Relaxed structures from a DFT study of TaF5 adsorbed on Al-terminated Al3Ta(110)

They can include metastable forms and reference structures, such as a clean host or a free molecule. Learned potentials proposed many of the starting structures, and made any amorphous part.

A slab (Al66F5Ta19), relaxed in rev-vdW-DF2 with the first 48 atoms held:
90
Lattice="10.8783 0 0 -2.7196 12.8247 0 0 0 25" pbc="T T F"
Al 1.36 2.138 6
Al 4.079 2.138 6
Al 6.799 2.138 6
Al 9.518 2.138 6
Al -1.36 6.412 6
Al 1.36 6.412 6
Al 4.079 6.412 6
Al 6.799 6.412 6
Al -1.36 10.687 6
Al 1.36 10.687 6
Al 4.079 10.687 6
Al 6.799 10.687 6
Al 0 0 7.36
Ta 2.72 0 7.36
Al 5.439 0 7.36
Ta 8.159 0 7.36
Ta 0 4.275 7.36
Al 2.72 4.275 7.36
Ta 5.439 4.275 7.36
Al 8.159 4.275 7.36
Al 0 8.55 7.36
Ta 2.72 8.55 7.36
Al 5.439 8.55 7.36
Ta 8.159 8.55 7.36
Al 1.36 2.138 8.72
Al 4.079 2.138 8.72
Al 6.799 2.138 8.72
Al 9.518 2.138 8.72
Al -1.36 6.412 8.72
Al 1.36 6.412 8.72
Al 4.079 6.412 8.72
Al 6.799 6.412 8.72
Al -1.36 10.687 8.72
Al 1.36 10.687 8.72
Al 4.079 10.687 8.72
Al 6.799 10.687 8.72
Ta 0 0 10.079
Al 2.72 0 10.079
Ta 5.439 0 10.079
Al 8.159 0 10.079
Al 0 4.275 10.079
Ta 2.72 4.275 10.079
Al 5.439 4.275 10.079
Ta 8.159 4.275 10.079
Ta 0 8.55 10.079
Al 2.72 8.55 10.079
Ta 5.439 8.55 10.079
Al 8.159 8.55 10.079
Al 1.358 2.13 11.393
Al 4.077 2.136 11.417
Al 6.799 2.137 11.417
Al 9.518 2.129 11.395
Al -1.36 6.422 11.394
Al 1.359 6.42 11.394
Al 4.077 6.414 11.416
Al 6.799 6.413 11.418
Al -1.361 10.687 11.415
Al 1.36 10.693 11.418
Al 4.079 10.686 11.421
Al 6.798 10.683 11.417
Ta 2.714 0.016 12.79
Ta 8.155 0.013 12.794
Ta -0.005 4.275 12.766
Ta 5.434 4.275 12.82
Ta 2.715 8.537 12.794
Ta 8.156 8.534 12.79
Al 2.692 4.275 12.94
Al 8.177 4.275 12.941
Al -0.004 8.572 12.992
Al 8.154 12.803 12.992
Al 5.435 0.035 13.06
Al 5.435 8.515 13.06
Al 1.319 2.126 14.013
Al 9.547 2.127 14.014
Al -1.332 6.424 14.014
Al 1.318 6.423 14.013
Al 4.008 2.139 14.111
Al 6.856 2.142 14.113
Al 4.009 6.41 14.109
Al 6.859 6.41 14.113
Al -1.365 10.687 14.055
Al 1.359 10.692 14.058
Al 4.074 10.688 14.061
Al 6.789 10.683 14.058
Ta 5.427 4.276 15.666
F 4.069 2.757 15.913
F 6.782 2.755 15.917
F 4.072 5.799 15.913
F 6.783 5.795 15.918
F 5.419 4.276 17.586

A slab (Al66F5Ta19), relaxed in rev-vdW-DF2 with the first 48 atoms held:
90
Lattice="10.8783 0 0 -2.7196 12.8247 0 0 0 25" pbc="T T F"
Al 1.36 2.138 6
Al 4.079 2.138 6
Al 6.799 2.138 6
Al 9.518 2.138 6
Al -1.36 6.412 6
Al 1.36 6.412 6
Al 4.079 6.412 6
Al 6.799 6.412 6
Al -1.36 10.687 6
Al 1.36 10.687 6
Al 4.079 10.687 6
Al 6.799 10.687 6
Al 0 0 7.36
Ta 2.72 0 7.36
Al 5.439 0 7.36
Ta 8.159 0 7.36
Ta 0 4.275 7.36
Al 2.72 4.275 7.36
Ta 5.439 4.275 7.36
Al 8.159 4.275 7.36
Al 0 8.55 7.36
Ta 2.72 8.55 7.36
Al 5.439 8.55 7.36
Ta 8.159 8.55 7.36
Al 1.36 2.138 8.72
Al 4.079 2.138 8.72
Al 6.799 2.138 8.72
Al 9.518 2.138 8.72
Al -1.36 6.412 8.72
Al 1.36 6.412 8.72
Al 4.079 6.412 8.72
Al 6.799 6.412 8.72
Al -1.36 10.687 8.72
Al 1.36 10.687 8.72
Al 4.079 10.687 8.72
Al 6.799 10.687 8.72
Ta 0 0 10.079
Al 2.72 0 10.079
Ta 5.439 0 10.079
Al 8.159 0 10.079
Al 0 4.275 10.079
Ta 2.72 4.275 10.079
Al 5.439 4.275 10.079
Ta 8.159 4.275 10.079
Ta 0 8.55 10.079
Al 2.72 8.55 10.079
Ta 5.439 8.55 10.079
Al 8.159 8.55 10.079
Al 1.361 2.146 11.4
Al 4.08 2.144 11.4
Al 6.8 2.139 11.421
Al 9.524 2.136 11.413
Al -1.359 6.409 11.411
Al 1.362 6.418 11.413
Al 4.077 6.413 11.418
Al 6.795 6.41 11.419
Al -1.36 10.679 11.402
Al 1.36 10.68 11.398
Al 4.081 10.685 11.422
Al 6.805 10.689 11.412
Ta 2.707 0 12.765
Ta 0.006 4.275 12.771
Ta 5.437 4.259 12.803
Ta 8.162 8.545 12.776
Ta 2.719 8.57 12.796
Ta 8.198 0 12.875
Al 2.695 12.823 12.924
Al 0.033 0.001 12.998
Al 2.721 4.295 12.995
Al 8.147 4.256 13.007
Al 0.002 8.533 12.994
Al 5.426 8.565 13.008
Al 4.027 2.142 14.022
Al 1.387 2.158 14.03
Al -1.331 10.667 14.03
Al 1.31 10.684 14.022
Al 6.69 2.096 14.139
Al 9.592 2.255 14.1
Al 1.362 6.415 14.05
Al 4.081 6.416 14.063
Al 6.799 6.414 14.063
Al 9.519 6.405 14.05
Al 6.869 10.571 14.098
Al 3.969 10.726 14.14
Ta 8.363 -0.001 15.581
F 9.06 2.066 15.815
F 6.34 10.757 15.814
F 6.784 1.297 15.898
F 4.064 11.528 15.899
F 10.141 -0.001 16.269
